Relaxed point defects in Cu2ZnSiSe4 (Pmn21)

Each is one defect in a periodic cell, named by the atoms that it adds and removes. Nearby atoms may have rearranged, and its site needn't be the most stable one. Unless it was free, the lattice is the bulk crystal's, which may come from another functional.

One Se vacancy (Cu16Se31Si8Zn8, charge -2), loosely relaxed in r2SCAN:
63
Lattice="7.7376 6.772 -6.4513 7.7376 -6.772 -6.4513 -7.7376 6.772 -6.4513" pbc="T T T"
Se 7.736 4.59 -17.097
Se 5.676 7.814 -17.049
Cu 5.786 5.595 -16.07
Se 3.893 2.13 -13.873
Se 11.585 2.127 -13.869
Se 4.12 8.898 -13.87
Se 7.729 2.317 -13.7
Se 1.871 5.646 -13.653
Se 5.922 5.681 -13.692
Cu 1.926 1.126 -12.965
Cu 13.554 1.125 -12.962
Zn 3.93 4.404 -12.952
Si 7.742 4.496 -12.985
Cu 5.824 1.082 -12.861
Cu 9.643 1.098 -12.863
Cu 2.036 7.969 -12.896
Si 0.002 4.513 -12.838
Se 7.739 4.574 -10.662
Se 2.067 1.033 -10.599
Se 0.003 4.408 -10.572
Se 5.75 7.937 -10.592
Se 3.846 -2.412 -10.473
Se 11.631 -2.409 -10.473
Se 7.737 -2.041 -10.478
Se 3.854 4.387 -10.466
Se -2.028 7.831 -10.486
Se 2.029 7.838 -10.491
Se 5.708 1.101 -10.444
Se 9.767 1.103 -10.447
Si 3.818 2.22 -9.74
Si 11.659 2.219 -9.74
Zn 7.736 2.343 -9.712
Cu 5.8 5.667 -9.738
Si 3.906 8.969 -9.726
Zn -0.002 9.089 -9.726
Cu 1.948 -1.192 -9.62
Cu 5.719 -1.177 -9.589
Cu 9.755 -1.176 -9.592
Cu -1.88 5.543 -9.609
Cu 1.88 5.56 -9.609
Zn 0.019 1.937 -9.287
Se 3.618 2.13 -7.42
Se -5.882 5.606 -7.315
Se 5.886 5.608 -7.318
Se 7.739 -4.398 -7.245
Se 1.825 -1.097 -7.24
Se 5.868 -1.129 -7.2
Cu -1.157 2.216 -7.172
Cu 1.165 2.247 -7.152
Se 7.735 2.319 -7.226
Se -1.772 5.578 -7.209
Se 1.781 5.59 -7.209
Zn 3.81 -2.374 -6.496
Zn -3.816 4.411 -6.509
Zn 3.821 4.417 -6.51
Si 7.738 4.501 -6.5
Cu 5.698 1.191 -6.438
Si 0.008 4.168 -6.31
Se 1.988 1.166 -4.142
Se 3.881 -2.386 -4.013
Cu 1.937 -1.103 -3.285
Si 3.834 2.199 -3.278
Zn 0.001 2.434 -3.256

One Si vacancy (Cu16Se32Si7Zn8, charge -4), relaxed in r2SCAN:
63
Lattice="7.7376 6.772 -6.4513 7.7376 -6.772 -6.4513 -7.7376 6.772 -6.4513" pbc="T T T"
Se 7.739 4.617 -17.108
Se 5.699 7.886 -16.972
Cu 5.753 5.6 -16.145
Se 3.858 2.183 -13.895
Se 11.619 2.181 -13.895
Se 3.883 8.935 -13.875
Se 7.737 2.333 -13.683
Se 5.879 5.635 -13.745
Se 1.848 5.669 -13.674
Zn 3.867 4.406 -12.959
Si 7.738 4.501 -12.981
Cu 5.931 7.94 -12.955
Cu 5.758 1.058 -12.936
Cu 9.712 1.061 -12.94
Cu 1.925 1.155 -12.91
Cu 13.551 1.154 -12.908
Si 0.001 4.523 -12.853
Cu 1.927 7.975 -12.907
Se 7.739 -2.118 -10.781
Se 7.739 4.597 -10.666
Se -0.001 4.597 -10.578
Se 3.897 -2.376 -10.502
Se 11.578 -2.376 -10.502
Se 2.04 1.113 -10.522
Se 5.72 1.062 -10.506
Se 9.756 1.061 -10.507
Se 3.871 4.38 -10.502
Se -2.013 7.898 -10.516
Se 2.014 7.898 -10.518
Se 5.73 7.904 -10.521
Zn 7.739 2.31 -9.786
Cu 1.986 -1.172 -9.691
Si 3.896 2.224 -9.717
Si 11.579 2.223 -9.717
Cu 5.781 5.632 -9.695
Si 3.883 9.025 -9.749
Zn 0.001 9.122 -9.7
Cu 5.92 -1.257 -9.611
Cu 9.556 -1.255 -9.609
Cu -2.01 5.633 -9.582
Cu 2.006 5.635 -9.581
Zn 0.002 2.295 -9.5
Se 3.858 2.163 -7.423
Se 1.86 -1.136 -7.291
Se 7.737 2.393 -7.292
Se -5.887 5.647 -7.289
Se -1.815 5.637 -7.266
Se 1.816 5.636 -7.264
Se 5.89 5.648 -7.29
Se 7.738 -4.389 -7.233
Se 5.891 -1.103 -7.225
Se 0 2.467 -7.197
Zn -3.717 4.511 -6.586
Zn 3.721 4.512 -6.586
Zn 3.873 -2.367 -6.509
Cu 1.809 1.171 -6.505
Cu 5.812 1.2 -6.453
Si 7.739 4.549 -6.521
Se 3.864 -2.393 -4.052
Se 2.008 1.133 -4.071
Si 3.855 2.253 -3.298
Zn -0.002 2.607 -3.271
Cu 1.957 -1.137 -3.243

One Si vacancy (Cu16Se32Si7Zn8, charge -3, atomic moments summing to 0.8 μB), relaxed in r2SCAN:
63
Lattice="7.7376 6.772 -6.4513 7.7376 -6.772 -6.4513 -7.7376 6.772 -6.4513" pbc="T T T"
Se 7.739 4.619 -17.107
Se 5.707 7.883 -16.97
Cu 5.751 5.595 -16.147
Se 3.855 2.171 -13.89
Se 11.622 2.172 -13.891
Se 3.905 8.92 -13.87
Se 7.738 2.345 -13.684
Se 5.88 5.64 -13.741
Se 1.85 5.667 -13.677
Zn 3.867 4.402 -12.954
Si 7.738 4.51 -12.975
Cu 5.973 7.953 -12.96
Cu 5.768 1.075 -12.94
Cu 9.708 1.076 -12.942
Cu 1.916 1.151 -12.911
Cu 13.56 1.15 -12.91
Si 0 4.521 -12.875
Cu 1.937 7.974 -12.905
Se 7.738 -2.104 -10.811
Se 7.738 4.597 -10.662
Se 0 4.59 -10.597
Se 3.908 -2.376 -10.492
Se 11.567 -2.376 -10.492
Se 2.031 1.11 -10.52
Se 5.718 1.07 -10.501
Se 9.758 1.069 -10.502
Se 3.872 4.385 -10.492
Se -2.013 7.893 -10.511
Se 2.014 7.893 -10.512
Se 5.741 7.905 -10.518
Zn 7.739 2.315 -9.777
Cu 1.988 -1.176 -9.694
Si 3.885 2.224 -9.719
Si 11.59 2.224 -9.719
Cu 5.789 5.632 -9.689
Si 3.887 9.017 -9.75
Zn 0.001 9.129 -9.705
Cu 5.931 -1.254 -9.613
Cu 9.543 -1.253 -9.612
Cu -1.982 5.611 -9.597
Cu 1.979 5.613 -9.597
Zn 0 2.289 -9.516
Se 3.835 2.148 -7.418
Se 1.858 -1.131 -7.288
Se 7.738 2.379 -7.282
Se -5.878 5.639 -7.281
Se 5.878 5.64 -7.283
Se -1.844 5.655 -7.279
Se 1.847 5.655 -7.278
Se 7.738 -4.391 -7.247
Se 5.888 -1.105 -7.227
Se 0.001 2.542 -7.208
Zn -3.731 4.48 -6.562
Zn 3.734 4.479 -6.561
Zn 3.871 -2.37 -6.503
Cu 1.767 1.183 -6.507
Cu 5.802 1.201 -6.452
Si 7.737 4.539 -6.518
Se 1.998 1.133 -4.067
Se 3.864 -2.388 -4.042
Si 3.852 2.246 -3.298
Zn 0.001 2.619 -3.284
Cu 1.949 -1.139 -3.236

One interstitial Se atom (Cu16Se33Si8Zn8, charge -2), relaxed in r2SCAN:
65
Lattice="7.7376 6.772 -6.4513 7.7376 -6.772 -6.4513 -7.7376 6.772 -6.4513" pbc="T T T"
Se 7.752 4.61 -17.067
Se 5.751 8.012 -16.964
Cu 5.843 5.727 -16.116
Se 3.687 2.116 -13.916
Se 11.55 2.113 -13.873
Se 3.853 8.961 -13.89
Se 7.671 2.374 -13.693
Se 1.852 5.642 -13.705
Se 5.856 5.599 -13.721
Cu 1.374 1.154 -13.441
Cu 5.838 7.923 -13.045
Cu 9.586 1.189 -12.893
Cu 13.573 1.196 -12.923
Cu 5.688 1.271 -12.855
Zn 3.768 4.334 -12.87
Si 7.723 4.522 -12.917
Cu 1.943 7.902 -12.876
Si 0.106 4.335 -12.773
Se 1.184 2.623 -11.613
Se 7.779 -2.173 -10.716
Se 5.673 7.693 -10.655
Se 7.772 4.659 -10.619
Se -0.134 5.34 -10.556
Se 11.623 -2.249 -10.463
Se 6.013 1.147 -10.457
Se 9.762 1.118 -10.504
Se 2.069 7.88 -10.482
Se 4.049 -2.481 -10.432
Se 2.652 0.561 -10.38
Se 3.912 4.266 -10.402
Se -2.067 7.957 -10.43
Zn -0.272 2.998 -9.776
Si 11.596 2.246 -9.741
Zn 7.878 2.436 -9.651
Si 3.955 8.924 -9.731
Zn 0.033 9.11 -9.719
Cu 5.928 -1.119 -9.583
Cu 9.665 -1.146 -9.628
Si 4.057 2.053 -9.645
Cu 2.037 5.544 -9.619
Cu 5.779 5.499 -9.612
Cu 2.04 -1.572 -9.521
Cu -2.202 5.656 -9.513
Se 7.335 -4.275 -7.843
Se -0.006 2.456 -7.389
Se 3.942 2.177 -7.343
Se -5.894 5.635 -7.28
Se 1.884 5.687 -7.257
Se 1.85 -1.158 -7.225
Se 5.949 -1.139 -7.21
Se 7.745 2.355 -7.197
Se -1.907 5.731 -7.184
Se 5.903 5.662 -7.236
Zn 3.959 -2.373 -6.558
Cu 1.913 1.185 -6.589
Zn 3.897 4.424 -6.466
Si 7.745 4.509 -6.471
Si 0.001 4.589 -6.531
Cu 5.828 1.087 -6.359
Zn -3.87 4.418 -6.429
Se 2.082 1.134 -4.192
Se 3.816 -2.383 -4.068
Zn -0.05 2.246 -3.689
Si 3.849 2.356 -3.285
Cu 1.973 -1.089 -3.217

One interstitial Se atom (Cu16Se33Si8Zn8, charge -1, atomic moments summing to 0.8 μB), relaxed in r2SCAN:
65
Lattice="7.7376 6.772 -6.4513 7.7376 -6.772 -6.4513 -7.7376 6.772 -6.4513" pbc="T T T"
Se 7.735 4.612 -17.088
Se 5.71 7.988 -16.965
Cu 5.811 5.688 -16.14
Se 3.777 2.149 -13.901
Se 11.574 2.113 -13.874
Se 3.834 8.948 -13.888
Se 7.726 2.382 -13.725
Se 1.857 5.622 -13.693
Se 5.886 5.635 -13.749
Cu 1.637 1.105 -12.958
Si 7.747 4.532 -12.957
Cu 5.804 7.929 -12.996
Cu 9.618 1.156 -12.892
Cu 13.561 1.179 -12.917
Cu 5.78 1.268 -12.865
Zn 3.852 4.392 -12.91
Cu 1.916 7.898 -12.889
Si 0.117 4.341 -12.752
Se 1.225 2.786 -11.382
Se 7.763 -2.166 -10.682
Se 2.795 0.497 -10.75
Se 7.791 4.662 -10.658
Se 5.682 7.74 -10.611
Se 11.607 -2.278 -10.506
Se 6.039 1.147 -10.468
Se 9.746 1.095 -10.503
Se -0.188 5.315 -10.546
Se 2.039 7.878 -10.497
Se -2.101 7.956 -10.475
Se 3.992 -2.482 -10.427
Se 3.961 4.335 -10.435
Si 4.072 2.103 -9.782
Si 11.561 2.241 -9.74
Zn 7.889 2.455 -9.655
Zn -0.462 2.981 -9.701
Si 3.918 8.921 -9.726
Zn -0.002 9.112 -9.748
Cu 1.984 -1.401 -9.588
Cu 9.671 -1.17 -9.62
Cu 5.886 -1.134 -9.607
Cu 5.833 5.538 -9.619
Cu 2.019 5.57 -9.644
Cu -2.252 5.698 -9.502
Se 7.564 -4.434 -7.633
Se 3.898 2.108 -7.471
Se -0.044 2.442 -7.351
Se 1.867 -1.12 -7.266
Se -5.909 5.61 -7.312
Se 1.863 5.657 -7.268
Se 5.963 -1.201 -7.239
Se 7.717 2.345 -7.207
Se 5.875 5.643 -7.244
Se -1.915 5.724 -7.173
Zn 3.939 -2.374 -6.562
Cu 1.893 1.199 -6.563
Zn 3.866 4.352 -6.526
Si 7.72 4.5 -6.487
Si -0.018 4.571 -6.509
Cu 5.786 1.051 -6.42
Zn -3.885 4.406 -6.431
Se 2.031 1.164 -4.163
Se 3.802 -2.389 -4.075
Zn -0.089 2.299 -3.541
Si 3.824 2.35 -3.284
Cu 1.978 -1.062 -3.249

One interstitial Si atom (Cu16Se32Si9Zn8, charge +1, atomic moments summing to 0.6 μB), loosely relaxed in r2SCAN:
65
Lattice="7.7376 6.772 -6.4513 7.7376 -6.772 -6.4513 -7.7376 6.772 -6.4513" pbc="T T T"
Se 7.744 4.634 -17.125
Se 5.738 7.893 -16.996
Cu 5.779 5.622 -16.2
Se 11.61 2.132 -13.904
Se 3.873 2.21 -13.868
Se 3.874 8.944 -13.919
Se 1.698 5.648 -13.834
Se 6.044 5.646 -13.837
Se 7.735 2.361 -13.657
Zn 3.867 4.478 -13.013
Cu 9.671 1.121 -12.932
Cu 13.547 1.116 -12.934
Cu 1.946 1.181 -12.856
Cu 5.799 1.179 -12.855
Si 7.82 4.519 -12.938
Cu 1.923 7.909 -12.889
Cu 5.828 7.904 -12.89
Si 3.879 6.795 -11.976
Se 7.732 -2.137 -10.674
Se 0.021 4.633 -10.645
Se 7.715 4.634 -10.644
Se 3.869 -2.376 -10.492
Se 11.607 -2.377 -10.499
Se 2.012 1.071 -10.468
Se 5.734 1.074 -10.467
Se 9.744 1.12 -10.543
Se 3.864 4.263 -10.483
Se -2.023 7.865 -10.477
Se 1.877 7.972 -10.426
Se 5.866 7.972 -10.426
Si 11.61 2.232 -9.81
Cu 5.678 5.655 -9.755
Cu 9.697 -1.15 -9.746
Zn 0.014 2.368 -9.74
Zn 7.734 2.369 -9.738
Cu -1.936 5.583 -9.658
Cu 2.047 5.656 -9.746
Si 3.871 9.026 -9.746
Cu 1.953 -1.198 -9.645
Cu 5.784 -1.198 -9.649
Si 3.872 2.139 -9.626
Zn -0.18 9.224 -9.632
Se 1.916 -1.128 -7.262
Se 5.827 -1.13 -7.265
Se 3.872 2.09 -7.339
Se 0.003 2.355 -7.266
Se 7.742 2.354 -7.264
Se 1.861 5.627 -7.314
Se 5.883 5.625 -7.32
Se -5.877 5.673 -7.272
Se -1.855 5.673 -7.272
Se 7.745 -4.413 -7.205
Zn 3.873 -2.391 -6.492
Si 7.661 -2.253 -6.488
Zn -3.865 4.447 -6.496
Zn 3.873 4.382 -6.517
Si -0.003 4.522 -6.517
Si 7.747 4.522 -6.517
Cu 1.896 1.135 -6.41
Cu 5.849 1.134 -6.411
Se 3.869 -2.368 -4.03
Se 2.029 1.094 -4.023
Si 3.873 2.239 -3.272
Cu 1.935 -1.188 -3.205
Zn 0.187 2.453 -3.179

Se in place of one Cu atom (Cu15Se33Si8Zn8, charge +1), loosely relaxed in r2SCAN:
64
Lattice="7.7376 6.772 -6.4513 7.7376 -6.772 -6.4513 -7.7376 6.772 -6.4513" pbc="T T T"
Se 7.743 4.582 -17.115
Se 5.7 7.885 -16.986
Cu 5.819 5.62 -16.131
Se 3.827 2.171 -13.992
Se 11.557 2.163 -13.887
Se 3.876 8.895 -13.887
Se 7.718 2.38 -13.722
Se 1.889 5.673 -13.741
Se 5.917 5.68 -13.748
Cu 5.751 1.247 -12.954
Zn 3.932 4.367 -13.036
Si 7.747 4.526 -12.957
Cu 9.616 1.174 -12.904
Cu 13.482 1.161 -12.925
Cu 1.921 7.934 -12.906
Cu 5.82 7.93 -12.866
Se 1.394 0.816 -12.341
Se 7.747 4.624 -10.656
Se 0.041 4.662 -10.663
Se 7.758 -2.125 -10.644
Se 5.722 1.118 -10.557
Se 3.918 -2.377 -10.501
Se 11.636 -2.328 -10.523
Se 9.745 1.11 -10.522
Se 3.86 4.395 -10.544
Se -1.97 7.875 -10.537
Se 2.043 7.89 -10.525
Se 5.744 7.874 -10.489
Se 1.956 1.094 -10.038
Zn 7.744 2.363 -9.771
Cu 9.715 -1.158 -9.674
Cu 5.808 -1.127 -9.683
Si 11.587 2.235 -9.736
Si 3.966 2.298 -9.692
Zn -0.23 2.493 -9.651
Cu -1.924 5.609 -9.669
Cu 1.995 5.632 -9.671
Cu 5.775 5.581 -9.697
Si 3.888 9.01 -9.731
Zn 0.024 9.112 -9.734
Cu 1.971 -1.311 -9.633
Se 3.89 2.206 -7.403
Se 7.57 -4.283 -7.339
Se 5.887 -1.078 -7.301
Se 7.73 2.317 -7.302
Se -5.849 5.458 -7.345
Se -1.831 5.705 -7.284
Se 1.869 5.685 -7.294
Se 5.914 5.664 -7.312
Se 1.884 -1.138 -7.25
Se -0.027 2.416 -7.224
Zn 3.909 -2.374 -6.492
Si 7.753 -2.158 -6.514
Cu 1.913 1.171 -6.508
Cu 5.811 1.179 -6.452
Zn -3.721 4.341 -6.496
Si 7.704 4.449 -6.511
Zn 3.885 4.468 -6.51
Si 0.019 4.58 -6.491
Se 2.072 1.137 -4.116
Se 3.9 -2.374 -4.029
Zn 0.067 2.36 -3.379
Cu 1.98 -1.122 -3.278
Si 3.948 2.29 -3.326

Cu in place of one Se atom (Cu17Se31Si8Zn8, charge -1), relaxed in r2SCAN:
64
Lattice="7.7376 6.772 -6.4513 7.7376 -6.772 -6.4513 -7.7376 6.772 -6.4513" pbc="T T T"
Se 7.739 4.591 -17.114
Se 5.848 8.016 -16.907
Cu 5.829 5.718 -16.157
Se 3.866 2.134 -13.874
Se 11.616 2.134 -13.874
Se 1.905 5.667 -13.921
Se 3.845 8.924 -13.894
Se 7.741 2.391 -13.758
Se 5.875 5.643 -13.741
Zn 3.801 4.425 -12.984
Si 7.738 4.536 -12.965
Cu 1.891 1.175 -12.856
Cu 5.837 1.224 -12.902
Cu 9.647 1.223 -12.901
Cu 13.589 1.173 -12.853
Cu 1.915 7.852 -12.894
Cu 5.767 7.912 -12.915
Cu -0.002 4.907 -10.986
Se 7.74 4.627 -10.646
Se 3.746 -2.448 -10.504
Se 11.727 -2.447 -10.501
Se 7.738 -2.159 -10.536
Se 1.893 1.246 -10.457
Se 5.703 1.158 -10.53
Se 9.776 1.157 -10.529
Se 3.724 4.427 -10.479
Se -1.961 7.715 -10.479
Se 1.963 7.714 -10.478
Se 5.679 7.851 -10.53
Cu 5.657 -1.174 -9.825
Cu 9.816 -1.173 -9.819
Si 3.814 2.241 -9.755
Si 11.666 2.239 -9.755
Zn 0.002 9.083 -9.797
Cu 1.909 -1.052 -9.704
Zn 7.74 2.363 -9.717
Cu 5.716 5.558 -9.715
Si 3.812 8.933 -9.726
Zn 0.017 3.211 -9.414
Cu -1.699 5.364 -9.437
Cu 1.696 5.364 -9.439
Se 5.83 -1.102 -7.476
Se 7.738 -4.429 -7.365
Se 3.897 2.152 -7.443
Se 1.863 -1.127 -7.287
Se -5.891 5.666 -7.3
Se 5.893 5.666 -7.302
Se 7.739 2.356 -7.247
Se 0.001 2.357 -7.123
Se -1.859 5.651 -7.109
Se 1.863 5.651 -7.108
Si 7.734 -2.223 -6.654
Zn 3.937 -2.346 -6.536
Cu 1.974 1.143 -6.463
Zn -3.919 4.378 -6.502
Zn 3.922 4.378 -6.5
Si 7.738 4.522 -6.515
Cu 5.826 1.08 -6.443
Si 0.002 4.503 -6.35
Se 2.06 1.077 -4.078
Se 4.018 -2.348 -4.031
Cu 2.027 -1.215 -3.263
Si 3.927 2.161 -3.276
Zn 0.001 2.294 -3.31

Cu in place of one Se atom (Cu17Se31Si8Zn8, charge -3), loosely relaxed in r2SCAN:
64
Lattice="7.7376 6.772 -6.4513 7.7376 -6.772 -6.4513 -7.7376 6.772 -6.4513" pbc="T T T"
Se 7.729 4.569 -17.11
Se 5.826 7.93 -16.927
Cu 5.713 5.578 -16.222
Se 3.875 2.126 -13.905
Se 11.651 2.221 -13.858
Se 3.813 8.857 -13.909
Se 5.897 5.539 -13.802
Se 7.894 2.231 -13.681
Se 1.756 5.615 -13.722
Zn 3.763 4.412 -13.104
Cu 10.022 0.624 -13.019
Si 7.762 4.44 -12.982
Cu 1.842 7.872 -12.96
Cu 1.891 1.163 -12.893
Cu 5.857 1.194 -12.917
Cu 13.631 1.241 -12.878
Cu 5.702 7.78 -12.907
Si -0.15 4.466 -12.658
Se 4.055 4.334 -10.652
Se 7.822 4.583 -10.674
Se 9.81 1.04 -10.586
Se 2.07 7.931 -10.555
Se 3.834 -2.376 -10.469
Se 7.655 -2.208 -10.535
Se 5.725 1.118 -10.502
Se 1.992 1.158 -10.484
Se -2.007 7.854 -10.502
Se 5.692 7.86 -10.518
Si 11.641 2.202 -9.764
Zn 7.783 2.313 -9.766
Se 0.412 4.866 -9.844
Cu 9.69 -1.247 -9.656
Cu 1.915 -1.133 -9.683
Cu 5.72 -1.138 -9.667
Si 3.873 2.257 -9.705
Cu 5.859 5.604 -9.666
Si 3.89 9.035 -9.703
Zn 0 9.072 -9.702
Zn 0.045 2.535 -9.476
Cu -1.827 5.614 -9.48
Cu 2.692 5.864 -9.508
Cu 1.309 5.513 -7.694
Se 7.773 -4.417 -7.351
Se 3.776 2.485 -7.436
Se 1.826 -1.103 -7.287
Se 5.768 -1.003 -7.319
Se 7.664 2.349 -7.282
Se -5.919 5.625 -7.293
Se 5.98 5.739 -7.294
Zn 3.557 5.194 -7.174
Se -0.135 2.287 -7.055
Se -2.145 5.627 -7.098
Zn 3.893 -2.273 -6.523
Cu 1.956 1.212 -6.49
Cu 5.617 1.246 -6.466
Zn -4.033 4.304 -6.464
Si 7.718 4.501 -6.518
Si -0.156 4.577 -6.409
Se 3.828 4.369 -4.175
Se 2.071 1.075 -4.085
Se 4.007 -2.391 -4.029
Zn 0.024 2.296 -3.292
Si 3.886 2.283 -3.31
Cu 2.062 -1.205 -3.247

Cu in place of one Se atom (Cu17Se31Si8Zn8, charge -2, atomic moments summing to 0.6 μB), loosely relaxed in r2SCAN:
64
Lattice="7.7376 6.772 -6.4513 7.7376 -6.772 -6.4513 -7.7376 6.772 -6.4513" pbc="T T T"
Se 7.733 4.578 -17.103
Se 5.792 7.905 -16.919
Cu 5.714 5.56 -16.206
Se 3.874 2.123 -13.893
Se 11.644 2.212 -13.857
Se 3.815 8.874 -13.902
Se 5.916 5.554 -13.793
Se 7.879 2.239 -13.675
Se 1.821 5.657 -13.744
Cu 10.047 0.55 -13.109
Zn 3.83 4.397 -13.09
Si 7.773 4.441 -12.969
Cu 1.908 1.16 -12.872
Cu 5.855 1.181 -12.891
Cu 13.609 1.246 -12.86
Cu 5.698 7.79 -12.887
Cu 1.845 7.916 -12.948
Si -0.017 4.561 -12.739
Se 7.801 4.582 -10.663
Se 7.67 -2.188 -10.576
Se 9.802 1.047 -10.631
Se 4.044 4.323 -10.641
Se 1.994 1.139 -10.467
Se 5.717 1.088 -10.474
Se -2.021 7.863 -10.49
Se 5.714 7.882 -10.496
Se 2.061 7.953 -10.548
Se 3.861 -2.358 -10.45
Se 0.324 4.793 -10.099
Si 11.62 2.196 -9.758
Zn 7.774 2.307 -9.779
Cu 1.925 -1.152 -9.664
Cu 9.701 -1.213 -9.712
Si 3.869 2.24 -9.695
Cu 5.836 5.616 -9.66
Si 3.896 9.047 -9.701
Zn -0.023 9.095 -9.687
Cu 5.769 -1.162 -9.587
Zn 0.018 2.468 -9.514
Cu -1.842 5.608 -9.509
Cu 2.686 5.889 -9.537
Cu 1.287 5.45 -7.782
Se 3.773 2.459 -7.421
Se 1.849 -1.104 -7.267
Se 7.664 2.365 -7.288
Se -5.928 5.642 -7.281
Se 5.967 5.754 -7.284
Se 7.772 -4.361 -7.244
Se 5.831 -1.022 -7.225
Zn 3.557 5.104 -7.223
Se -0.142 2.276 -7.092
Se -2.143 5.633 -7.131
Zn 3.894 -2.302 -6.482
Cu 1.933 1.212 -6.455
Zn -4.034 4.33 -6.455
Si 7.71 4.514 -6.509
Si -0.18 4.551 -6.459
Cu 5.643 1.273 -6.448
Se 3.835 4.364 -4.177
Se 3.972 -2.394 -4.007
Se 2.032 1.092 -4.048
Si 3.87 2.284 -3.299
Cu 2.029 -1.196 -3.233
Zn 0.019 2.352 -3.237

Cu in place of one Si atom (Cu17Se32Si7Zn8, charge -3), relaxed in r2SCAN:
64
Lattice="7.7376 6.772 -6.4513 7.7376 -6.772 -6.4513 -7.7376 6.772 -6.4513" pbc="T T T"
Se 7.737 4.625 -17.113
Se 5.691 7.88 -16.976
Cu 5.757 5.598 -16.148
Se 3.842 2.182 -13.899
Se 11.629 2.181 -13.897
Se 3.87 8.939 -13.877
Se 5.872 5.618 -13.753
Se 7.734 2.34 -13.69
Se 1.854 5.678 -13.661
Zn 3.867 4.401 -12.957
Si 7.736 4.505 -12.979
Cu 5.766 1.132 -12.906
Cu 9.697 1.134 -12.911
Cu 13.551 1.148 -12.908
Cu 1.921 1.15 -12.91
Si -0.001 4.527 -12.876
Cu 5.836 7.911 -12.926
Cu 1.917 7.981 -12.903
Se 7.737 4.606 -10.669
Se 7.737 -2.109 -10.602
Se -0.001 4.598 -10.587
Se 3.895 -2.37 -10.508
Se 11.578 -2.37 -10.508
Se 2.045 1.106 -10.526
Se 5.724 1.082 -10.5
Se 9.748 1.081 -10.502
Se 3.874 4.385 -10.503
Se -2.014 7.911 -10.517
Se 2.012 7.912 -10.521
Se 5.726 7.897 -10.517
Zn 7.737 2.336 -9.764
Cu 1.979 -1.174 -9.694
Si 3.888 2.233 -9.723
Si 11.584 2.231 -9.723
Cu 5.783 5.623 -9.69
Si 3.88 9.03 -9.747
Zn 0 9.138 -9.709
Cu 5.833 -1.2 -9.593
Cu 9.639 -1.199 -9.592
Zn 0.001 2.307 -9.598
Cu -1.998 5.632 -9.647
Cu 1.992 5.635 -9.646
Se 3.868 2.167 -7.426
Se 1.864 -1.154 -7.299
Se -0.001 2.262 -7.264
Se 7.735 2.396 -7.283
Se -5.889 5.652 -7.29
Se -1.912 5.711 -7.312
Se 1.912 5.71 -7.31
Se 5.89 5.651 -7.292
Se 7.736 -4.394 -7.225
Se 5.882 -1.093 -7.212
Zn -3.76 4.482 -6.566
Zn 3.761 4.482 -6.565
Zn 3.871 -2.372 -6.506
Cu 1.902 1.14 -6.476
Cu 0.001 4.5 -6.525
Si 7.738 4.551 -6.521
Cu 5.818 1.207 -6.448
Se 3.859 -2.389 -4.053
Se 2.007 1.125 -4.067
Si 3.855 2.258 -3.297
Zn -0.003 2.516 -3.262
Cu 1.952 -1.146 -3.237

Cu in place of one Si atom (Cu17Se32Si7Zn8, charge -2, atomic moments summing to 0.8 μB), relaxed in r2SCAN:
64
Lattice="7.7376 6.772 -6.4513 7.7376 -6.772 -6.4513 -7.7376 6.772 -6.4513" pbc="T T T"
Se 7.737 4.627 -17.109
Se 5.699 7.875 -16.975
Cu 5.753 5.592 -16.151
Se 3.839 2.178 -13.894
Se 11.635 2.178 -13.893
Se 3.884 8.942 -13.873
Se 5.873 5.618 -13.754
Se 7.736 2.348 -13.695
Se 1.852 5.679 -13.666
Zn 3.863 4.402 -12.954
Si 7.736 4.509 -12.972
Cu 1.916 1.145 -12.91
Cu 5.771 1.149 -12.918
Cu 13.556 1.143 -12.909
Cu 9.7 1.151 -12.919
Si -0.001 4.528 -12.887
Cu 5.839 7.904 -12.918
Cu 1.925 7.983 -12.904
Se 7.737 4.612 -10.663
Se 7.738 -2.124 -10.592
Se -0.001 4.604 -10.596
Se 3.903 -2.37 -10.511
Se 11.569 -2.37 -10.509
Se 2.035 1.103 -10.525
Se 5.72 1.095 -10.503
Se 9.753 1.094 -10.504
Se 3.87 4.389 -10.496
Se -2.015 7.909 -10.518
Se 2.014 7.909 -10.52
Se 5.73 7.894 -10.511
Zn 7.737 2.344 -9.761
Cu 1.984 -1.179 -9.698
Si 3.876 2.233 -9.725
Si 11.596 2.233 -9.725
Cu 5.784 5.619 -9.686
Si 3.88 9.028 -9.746
Zn -0.001 9.14 -9.714
Cu 5.827 -1.189 -9.601
Cu 9.645 -1.187 -9.599
Zn -0.002 2.309 -9.627
Cu -1.985 5.624 -9.65
Cu 1.98 5.626 -9.647
Se 3.853 2.17 -7.423
Se 1.861 -1.152 -7.3
Se -0.002 2.267 -7.275
Se 7.736 2.386 -7.281
Se -5.883 5.646 -7.286
Se 5.881 5.646 -7.288
Se -1.881 5.724 -7.316
Se 1.881 5.725 -7.313
Se 7.736 -4.396 -7.225
Se 5.884 -1.093 -7.217
Zn -3.756 4.479 -6.563
Zn 3.756 4.479 -6.561
Zn 3.873 -2.369 -6.504
Cu 1.897 1.135 -6.467
Cu 5.81 1.21 -6.451
Cu 0 4.485 -6.516
Si 7.736 4.54 -6.514
Se 2.004 1.121 -4.06
Se 3.862 -2.384 -4.047
Si 3.855 2.255 -3.296
Zn -0.001 2.492 -3.252
Cu 1.951 -1.152 -3.232
